Relaxed structures from a DFT study of these cases:
- bis(cyclopentadienyl)dimethylhafnium adsorbed on a full inhibitor layer of trimethoxy(propyl)silane (bound by Si(nPr)(OMe)3 + H* → SiC5H13O2* + CH4O; 2.5 per nm²) on amorphous HfO2 with 6.7 OH per nm²
- the reaction O-H* + HfCp2Me2 → O-Hf(C5H5)2Me* + CH4 (HfCp2Me2 = bis(cyclopentadienyl)dimethylhafnium) at a full inhibitor layer of trimethoxy(propyl)silane (bound by Si(nPr)(OMe)3 + H* → SiC5H13O2* + CH4O; 2.5 per nm²) on amorphous HfO2 with 6.7 OH per nm²
- the reaction O-H* + HfCp2Me2 → O-Hf(C5H5)Me2* + CpH (HfCp2Me2 = bis(cyclopentadienyl)dimethylhafnium) at a full inhibitor layer of trimethoxy(propyl)silane (bound by Si(nPr)(OMe)3 + H* → SiC5H13O2* + CH4O; 2.5 per nm²) on amorphous HfO2 with 6.7 OH per nm²
- bis(cyclopentadienyl)dimethylhafnium adsorbed on a full inhibitor layer of trimethoxy(propyl)silane (bound by Si(nPr)(OMe)3 + H* → SiC5H13O2* + CH4O; 2.5 per nm²), less one molecule per cell, on amorphous HfO2 with 6.7 OH per nm²
- the reaction O-H* + HfCp2Me2 → O-Hf(C5H5)2Me* + CH4 (HfCp2Me2 = bis(cyclopentadienyl)dimethylhafnium) at a full inhibitor layer of trimethoxy(propyl)silane (bound by Si(nPr)(OMe)3 + H* → SiC5H13O2* + CH4O; 2.5 per nm²), less one molecule per cell, on amorphous HfO2 with 6.7 OH per nm²
- the reaction O-[C5H13O2Si]* + HfCp2Me2 → O-Hf(C5H5)2Me* + [C5H13O2Si]Me* (HfCp2Me2 = bis(cyclopentadienyl)dimethylhafnium) at a full inhibitor layer of trimethoxy(propyl)silane (bound by Si(nPr)(OMe)3 + H* → SiC5H13O2* + CH4O; 2.5 per nm²), less one molecule per cell, on amorphous HfO2 with 6.7 OH per nm²
- the reaction O-H* + HfCp2Me2 → O-Hf(C5H5)Me2* + CpH (HfCp2Me2 = bis(cyclopentadienyl)dimethylhafnium) at a full inhibitor layer of trimethoxy(propyl)silane (bound by Si(nPr)(OMe)3 + H* → SiC5H13O2* + CH4O; 2.5 per nm²), less one molecule per cell, on amorphous HfO2 with 6.7 OH per nm²

They can include metastable forms and reference structures, such as a clean host or a free molecule. Learned potentials proposed many of the starting structures, and made any amorphous part.

A slab (C10H38Hf28O67Si2), relaxed in r2SCAN+rVV10 with the first 49 atoms held:
145
Lattice="11.0452 0 0 -0.3012 10.8186 0 0 0 30" pbc="T T F"
H 3.936 6.808 6
O 4.147 7.473 6.655
H 0.503 1.544 7.021
H 2.618 3.776 7.005
O 1.034 0.885 7.479
O 1.971 3.436 7.627
H 6.892 8.544 7.691
O 1.544 9.102 7.87
O 9.528 8.735 8.066
Hf 3.057 7.979 8.209
H 4.377 10.627 8.22
O 2.018 6.307 8.3
O 4.565 9.685 8.312
O 6.901 8.257 8.61
Hf -0.088 9.996 8.559
O 10.165 4.413 8.75
Hf 2.333 1.742 8.914
O 4.261 1.958 8.916
Hf 1.026 4.792 8.981
H 6.879 6.044 8.958
O 9.872 0.572 9.287
O 6.962 5.309 9.578
O 7.571 2.533 9.751
Hf 8.725 8.243 9.782
O 1.72 0.124 9.932
Hf 5.617 9.168 10.042
O 1.548 3.061 10.13
Hf 8.717 4.309 10.109
O 3.958 7.954 10.117
Hf 5.618 2.347 10.356
O 9.403 6.454 10.389
O 10.53 9.066 10.431
O 5.564 0.263 10.567
Hf 8.797 1.012 10.78
O 7.66 9.826 10.836
O 0.983 5.385 10.872
O 5.046 4.194 10.951
O 6.887 7.56 10.973
O 9.74 2.813 11.216
Hf 6.206 5.764 11.69
O 1.466 8.172 11.661
Hf 0.733 10.249 11.7
Hf -0.152 6.857 11.828
Hf 0.517 3.438 11.92
O 7.726 4.499 11.956
O 4.279 2.079 12.061
O 6.846 1.814 12.203
Hf 3.387 7.977 12.179
O 5.192 9.052 12.168
O 9.963 0.163 12.262
O 0.982 1.477 12.34
O 4.171 6.116 12.33
Hf 5.16 0.307 12.649
O 10.297 5.03 12.59
O 2.81 10.181 12.557
Hf 4.002 4.007 12.727
O 9.414 8.098 12.772
Hf 7.385 8.685 12.75
O 2.082 3.832 13.178
O 6.782 6.86 13.481
O 6.684 10.451 13.489
Hf 7.46 3.126 13.634
O 5.733 4.216 13.595
O 0.461 9.909 13.724
O 0.394 6.862 13.898
Hf 10.794 1.074 13.991
O 8.859 1.735 14.241
O 3.02 8.113 14.239
O -0.073 3.159 14.261
O 4.419 0.263 14.546
Hf 10.208 5.146 14.571
Hf 10.161 8.598 14.731
Hf 2.268 10.106 14.722
O 8.273 4.685 14.804
H 5.713 4.972 14.803
O 7.971 8.775 14.828
O 3.178 5.155 15.002
Hf 7.924 0.133 15.127
O 1.568 1.227 15.084
O 6.575 1.863 15.151
Hf 1.87 3.336 15.2
Hf 7.397 6.725 15.444
Hf 1.923 6.806 15.358
O 9.644 10.53 15.391
O 3.871 2.823 15.471
O 9.459 6.854 15.592
O 5.785 5.423 15.719
O 0.732 5.07 15.837
O 0.968 8.586 15.863
Hf 4.986 1.297 16.22
O 6.311 7.929 16.685
O 3.03 10.518 16.66
O 6.293 10.627 16.677
Hf 4.213 4.693 16.768
H 6.187 9.645 16.828
O 2.984 6.496 17.154
H 5.637 7.469 17.202
H 0.393 0.094 17.264
O 2.344 3.689 17.319
H 9.078 4.07 17.421
O 5.252 2.985 17.535
H 9.866 5.676 17.485
H 1.684 4.319 17.632
O 7.813 5.697 17.664
H 3.279 7.159 17.79
C 9.077 5.053 17.9
H 9.298 0.752 18.339
H 5.846 3.099 18.292
O 5.206 5.667 18.331
Si 2.862 10.463 18.254
C 0.336 0.123 18.353
H 10.463 2.084 18.409
O 4.566 0.506 18.52
H 1.88 1.598 18.659
H -0.213 9.921 18.665
C 10.257 1.068 18.762
C 1.695 0.548 18.927
Si 6.683 5.563 18.909
H 7.767 8.393 18.911
O 3.048 8.962 18.896
H 9.257 4.921 18.97
H 1.236 7.941 18.957
O 6.896 4.027 19.518
H 6.122 8.555 19.457
H 6.271 0.925 19.553
C 2.033 8.274 19.627
C 5.198 0.844 19.74
C 7.126 8.269 19.788
H 10.145 1.111 19.85
H 1.684 0.513 20.025
H 4.822 1.801 20.113
H 2.495 7.402 20.091
C 7.127 6.799 20.226
H 1.606 8.91 20.408
H 5.033 0.062 20.486
H 8.125 6.543 20.611
H 7.617 10.242 20.564
C 7.487 3.655 20.748
H 7.485 2.566 20.814
H 8.525 3.995 20.819
C 7.589 9.203 20.9
H 6.444 6.663 21.075
H 8.595 8.938 21.237
H 6.929 4.06 21.597
H 6.926 9.144 21.769

A slab (C22H54Hf29O67Si2), relaxed in r2SCAN+rVV10 with the first 49 atoms held:
174
Lattice="11.0452 0 0 -0.3012 10.8186 0 0 0 32.5" pbc="T T F"
H 3.936 6.808 6
O 4.147 7.473 6.655
H 0.503 1.544 7.021
H 2.618 3.776 7.005
O 1.034 0.885 7.479
O 1.971 3.436 7.627
H 6.892 8.544 7.691
O 1.544 9.102 7.869
O 9.528 8.735 8.066
Hf 3.057 7.979 8.209
H 4.377 10.627 8.22
O 2.018 6.307 8.3
O 4.565 9.685 8.312
O 6.901 8.257 8.61
Hf -0.088 9.996 8.559
O 10.165 4.413 8.75
Hf 2.333 1.742 8.914
O 4.261 1.958 8.916
Hf 1.026 4.792 8.981
H 6.879 6.044 8.958
O 9.872 0.572 9.287
O 6.962 5.309 9.578
O 7.571 2.533 9.751
Hf 8.725 8.243 9.782
O 1.72 0.124 9.932
Hf 5.617 9.168 10.042
O 1.548 3.061 10.13
Hf 8.717 4.309 10.109
O 3.958 7.954 10.117
Hf 5.618 2.347 10.356
O 9.403 6.454 10.389
O 10.53 9.066 10.431
O 5.564 0.263 10.567
Hf 8.797 1.012 10.78
O 7.66 9.826 10.836
O 0.983 5.385 10.872
O 5.046 4.194 10.951
O 6.887 7.56 10.973
O 9.74 2.813 11.216
Hf 6.206 5.764 11.69
O 1.466 8.172 11.661
Hf 0.733 10.249 11.7
Hf -0.152 6.857 11.828
Hf 0.517 3.438 11.92
O 7.726 4.499 11.956
O 4.279 2.079 12.061
O 6.846 1.814 12.203
Hf 3.387 7.977 12.179
O 5.192 9.052 12.168
O 9.968 0.163 12.258
O 0.983 1.481 12.334
O 4.176 6.113 12.337
Hf 5.156 0.302 12.638
O 10.297 5.034 12.601
O 2.807 10.172 12.556
Hf 4.019 4.008 12.739
O 9.411 8.096 12.768
Hf 7.384 8.681 12.751
O 2.094 3.853 13.168
O 6.773 6.841 13.465
O 6.688 10.452 13.48
Hf 7.455 3.133 13.627
O 5.725 4.21 13.659
O 0.467 9.902 13.727
O 0.396 6.868 13.907
Hf 10.794 1.072 13.983
O 8.86 1.743 14.236
O 3.024 8.103 14.235
O -0.066 3.16 14.256
O 4.404 0.239 14.529
Hf 10.201 5.16 14.586
Hf 10.161 8.587 14.728
Hf 2.264 10.096 14.746
O 8.253 4.695 14.81
O 7.977 8.767 14.822
H 5.695 4.853 15.029
Hf 7.923 0.137 15.114
O 1.591 1.215 15.053
O 6.574 1.869 15.14
O 3.167 5.12 15.075
Hf 1.862 3.337 15.183
Hf 7.356 6.701 15.415
Hf 1.952 6.79 15.363
O 9.638 10.526 15.365
O 3.86 2.808 15.522
O 9.432 6.85 15.582
O 0.716 5.085 15.85
O 5.798 5.297 15.94
O 0.988 8.59 15.871
Hf 4.986 1.256 16.177
O 6.015 7.973 16.305
H 5.164 7.578 16.535
H 6.05 9.586 16.609
O 6.228 10.579 16.609
O 3.115 10.541 16.732
Hf 4.134 4.575 16.927
H 0.567 0.308 16.951
O 3.173 6.588 17.081
O 2.239 3.632 17.3
H 7.561 4.159 17.25
H 8.374 9.003 17.312
H 9.618 1.671 17.469
O 5.166 2.791 17.641
H 1.568 4.257 17.601
H 0.037 2.621 17.71
O 7.694 6.168 17.674
H 9.151 4.694 17.86
H 3.178 7.176 17.852
C 0.34 0.499 17.996
C 8.067 4.804 17.966
C 10.525 1.756 18.079
H 0.712 8.031 18.274
Si 2.745 10.362 18.306
H 10.521 10.452 18.339
C 8.551 8.822 18.377
H 5.501 2.812 18.542
H 9.624 8.622 18.469
H 2.041 1.631 18.579
H 5.518 8.655 18.573
H 8.827 0.142 18.699
C 1.638 0.634 18.789
O 2.572 8.789 18.79
Si 7.551 7.346 18.878
O 4.46 0.07 18.979
H 7.768 4.543 18.981
O 4.298 4.98 18.95
H 10.225 1.979 19.108
H 5.126 7.039 19.171
C 1.322 8.214 19.164
C 8.148 10.065 19.188
H 7.062 10.17 19.161
C 5.829 7.865 19.252
H 10.078 6.438 19.503
H 1.306 4.212 19.699
H 1.527 7.265 19.668
H 1.454 0.621 19.87
H 0.774 8.865 19.851
H 3.281 2.419 20.001
H 6.129 2.625 20.325
O 8.131 6.646 20.254
H 5.788 8.269 20.264
C 9.483 6.245 20.404
C 4.467 10.804 20.365
H 5.543 10.673 20.478
C 1.596 3.747 20.631
H 9.523 5.174 20.613
C 8.643 10.037 20.628
H 9.736 9.987 20.662
C 2.696 2.846 20.813
Hf 4.122 4.652 20.817
H 3.961 9.954 20.833
H 4.474 0.898 20.881
H 3.701 7.7 20.922
C 5.965 3.399 21.088
H 6.844 4.056 21.071
H 8.642 0.118 21.168
H 9.933 6.789 21.239
H 8.259 9.171 21.174
H 6.13 6.806 21.743
C 3.892 6.954 21.678
C 0.852 3.738 21.822
H -0.034 4.325 22.019
C 2.607 2.328 22.136
H 5.983 2.878 22.051
C 5.164 6.494 22.111
H 1.841 6.334 22.288
C 2.909 6.226 22.39
H 3.302 1.638 22.593
C 1.467 2.868 22.735
C 4.955 5.5 23.094
C 3.566 5.332 23.266
H 5.73 4.943 23.598
H 1.144 2.688 23.751
H 3.085 4.624 23.92

A slab (C22H54Hf29O67Si2), relaxed in r2SCAN+rVV10 with the first 49 atoms held:
174
Lattice="11.0452 0 0 -0.3012 10.8186 0 0 0 32.5" pbc="T T F"
H 3.936 6.808 6
O 4.147 7.473 6.655
H 0.503 1.544 7.021
H 2.618 3.776 7.005
O 1.034 0.885 7.479
O 1.971 3.436 7.627
H 6.892 8.544 7.691
O 1.544 9.102 7.869
O 9.528 8.735 8.066
Hf 3.057 7.979 8.209
H 4.377 10.627 8.22
O 2.018 6.307 8.3
O 4.565 9.685 8.312
O 6.901 8.257 8.61
Hf -0.088 9.996 8.559
O 10.165 4.413 8.75
Hf 2.333 1.742 8.914
O 4.261 1.958 8.916
Hf 1.026 4.792 8.981
H 6.879 6.044 8.958
O 9.872 0.572 9.287
O 6.962 5.309 9.578
O 7.571 2.533 9.751
Hf 8.725 8.243 9.782
O 1.72 0.124 9.932
Hf 5.617 9.168 10.042
O 1.548 3.061 10.13
Hf 8.717 4.309 10.109
O 3.958 7.954 10.117
Hf 5.618 2.347 10.356
O 9.403 6.454 10.389
O 10.53 9.066 10.431
O 5.564 0.263 10.567
Hf 8.797 1.012 10.78
O 7.66 9.826 10.836
O 0.983 5.385 10.872
O 5.046 4.194 10.951
O 6.887 7.56 10.973
O 9.74 2.813 11.216
Hf 6.206 5.764 11.69
O 1.466 8.172 11.661
Hf 0.733 10.249 11.7
Hf -0.152 6.857 11.828
Hf 0.517 3.438 11.92
O 7.726 4.499 11.956
O 4.279 2.079 12.061
O 6.846 1.814 12.203
Hf 3.387 7.977 12.179
O 5.192 9.052 12.168
O 9.968 0.165 12.256
O 0.982 1.482 12.333
O 4.176 6.111 12.34
Hf 5.157 0.304 12.642
O 10.295 5.03 12.593
O 2.813 10.174 12.558
Hf 4.014 4.009 12.728
O 9.406 8.094 12.762
Hf 7.378 8.677 12.759
O 2.094 3.85 13.18
O 6.757 6.832 13.473
O 6.684 10.453 13.484
Hf 7.438 3.126 13.639
O 5.697 4.178 13.685
O 0.465 9.902 13.72
O 0.406 6.86 13.897
Hf 10.791 1.074 13.983
O 8.851 1.739 14.244
O 3.032 8.101 14.231
O -0.069 3.16 14.265
O 4.409 0.284 14.532
Hf 10.199 5.158 14.578
Hf 10.161 8.583 14.719
Hf 2.27 10.106 14.728
O 8.245 4.688 14.802
O 7.966 8.758 14.82
O 1.588 1.213 15.047
Hf 7.922 0.124 15.124
H 5.626 4.817 15.132
O 3.154 5.091 15.127
O 6.576 1.869 15.182
Hf 1.861 3.347 15.207
Hf 7.351 6.655 15.418
Hf 1.964 6.783 15.36
O 9.636 10.518 15.358
O 9.425 6.847 15.544
O 3.826 2.786 15.653
O 0.699 5.1 15.857
O 0.984 8.582 15.86
O 5.76 5.268 16.022
Hf 4.991 1.256 16.22
O 6.077 7.908 16.417
H 5.219 7.512 16.617
O 6.255 10.571 16.64
H 6.09 9.585 16.698
O 3.117 10.505 16.685
H 0.585 0.258 16.902
H 7.46 3.941 17.122
Hf 4.075 4.568 17.064
O 3.2 6.605 17.077
H 8.401 8.77 17.246
O 2.157 3.637 17.337
H 9.587 1.52 17.5
H 1.496 4.282 17.619
O 7.909 5.899 17.576
O 5.161 2.797 17.734
H 9.138 4.225 17.651
H -0.024 2.509 17.765
C 8.09 4.487 17.818
H 3.219 7.207 17.837
C 0.355 0.389 17.955
C 10.498 1.61 18.103
H 0.775 8.099 18.131
H 9.817 8.494 18.234
C 8.728 8.58 18.272
Si 2.777 10.299 18.256
H 10.567 10.309 18.257
H 2.034 1.54 18.535
H 5.503 2.809 18.632
C 1.649 0.536 18.747
H 8.549 10.696 18.675
H 7.814 4.245 18.847
Si 7.95 6.999 18.847
H 5.774 8.025 18.76
O 2.65 8.733 18.75
O 4.506 0.034 18.872
H 10.5 5.928 18.921
C 1.394 8.113 19.031
H 10.197 1.773 19.144
O 4.044 4.973 19.092
H 7.198 9.768 19.221
C 8.288 9.757 19.16
H 1.6 7.089 19.345
H 5.667 6.451 19.542
C 6.27 7.353 19.461
H 1.37 3.412 19.665
H 1.466 0.513 19.827
H 3.647 2.029 19.761
H 0.871 8.636 19.837
C 10.09 5.76 19.926
H 10.089 4.683 20.121
O 8.777 6.268 20.066
C 4.663 10.675 20.206
H 5.25 9.76 20.281
H 6.325 7.845 20.43
H 5.597 0.706 20.472
H 3.967 7.84 20.506
H 9.981 9.81 20.514
C 3.14 2.46 20.606
C 1.947 3.213 20.554
C 8.891 9.73 20.558
H 10.747 6.244 20.654
H 6.116 3.152 20.753
H 3.833 10.622 20.915
Hf 3.803 4.789 21.028
H 6.644 4.823 20.982
H 8.656 8.802 21.087
H 8.526 10.563 21.162
C 5.931 4.068 21.33
C 3.851 7.263 21.408
H 1.63 7.08 21.571
C 3.58 2.436 21.948
C 1.654 3.658 21.861
C 2.609 6.835 21.95
H 0.808 4.264 22.148
H 5.933 6.872 22.114
C 4.87 6.763 22.244
H 4.469 1.953 22.319
H 6.196 3.838 22.367
C 2.659 3.167 22.723
C 2.874 6.131 23.145
C 4.262 6.054 23.309
H 2.731 3.342 23.785
H 2.131 5.687 23.788
H 4.785 5.54 24.101
